Relaxed crystal structures

Rb2KGdCl6 (Fm-3m), relaxed in r2SCAN:
{"group": "Fm-3m", "cell": {"a": 11.186}, "sites": [["Rb", "8c", 0.25, 0.25, 0.25], ["K", "4a", 0, 0, 0], ["Gd", "4b", 0.5, 0.5, 0.5], ["Cl", "24e", 0.2631, 0, 0]]}

K2TeCl6 (Fm-3m), relaxed in r2SCAN:
{"group": "Fm-3m", "cell": {"a": 10.175}, "sites": [["K", "8c", 0.25, 0.25, 0.25], ["Te", "4a", 0, 0, 0], ["Cl", "24e", 0.25, 0, 0]]}

K2TeI6 (Fm-3m), relaxed in r2SCAN:
{"group": "Fm-3m", "cell": {"a": 11.706}, "sites": [["K", "8c", 0.25, 0.25, 0.25], ["Te", "4a", 0, 0, 0], ["I", "24e", 0.2514, 0, 0]]}

Cs6KO2I (Fm-3m), relaxed in r2SCAN:
{"group": "Fm-3m", "cell": {"a": 12.118}, "sites": [["K", "4a", 0, 0, 0], ["I", "4b", 0.5, 0.5, 0.5], ["O", "8c", 0.25, 0.25, 0.25], ["Cs", "24d", 0, 0.25, 0.25]]}

K6OSeI2 (Fm-3m), relaxed in r2SCAN:
{"group": "Fm-3m", "cell": {"a": 11.406}, "sites": [["O", "4a", 0, 0, 0], ["Se", "4b", 0.5, 0.5, 0.5], ["I", "8c", 0.25, 0.25, 0.25], ["K", "24e", 0.2287, 0, 0]]}

K6Na2OSe (Fm-3m), relaxed in r2SCAN:
{"group": "Fm-3m", "cell": {"a": 11.904}, "sites": [["O", "4a", 0, 0, 0], ["Se", "4b", 0.5, 0.5, 0.5], ["Na", "8c", 0.25, 0.25, 0.25], ["K", "24e", 0.2274, 0, 0]]}

Cs2KCoI6 (Fm-3m), relaxed in r2SCAN:
{"group": "Fm-3m", "cell": {"a": 11.961}, "sites": [["Cs", "8c", 0.25, 0.25, 0.25], ["Co", "4a", 0, 0, 0], ["K", "4b", 0.5, 0.5, 0.5], ["I", "24e", 0.2209, 0, 0]]}

CsKGe2I6 (Fm-3m), no spin, relaxed in r2SCAN:
{"group": "Fm-3m", "cell": {"a": 11.833}, "sites": [["K", "4a", 0, 0, 0], ["Cs", "4b", 0.5, 0.5, 0.5], ["Ge", "8c", 0.25, 0.25, 0.25], ["I", "24d", 0, 0.25, 0.25]]}

KTlGe2I6 (Fm-3m), relaxed in r2SCAN:
{"group": "Fm-3m", "cell": {"a": 11.732}, "sites": [["K", "4a", 0, 0, 0], ["Tl", "4b", 0.5, 0.5, 0.5], ["Ge", "8c", 0.25, 0.25, 0.25], ["I", "24d", 0, 0.25, 0.25]]}
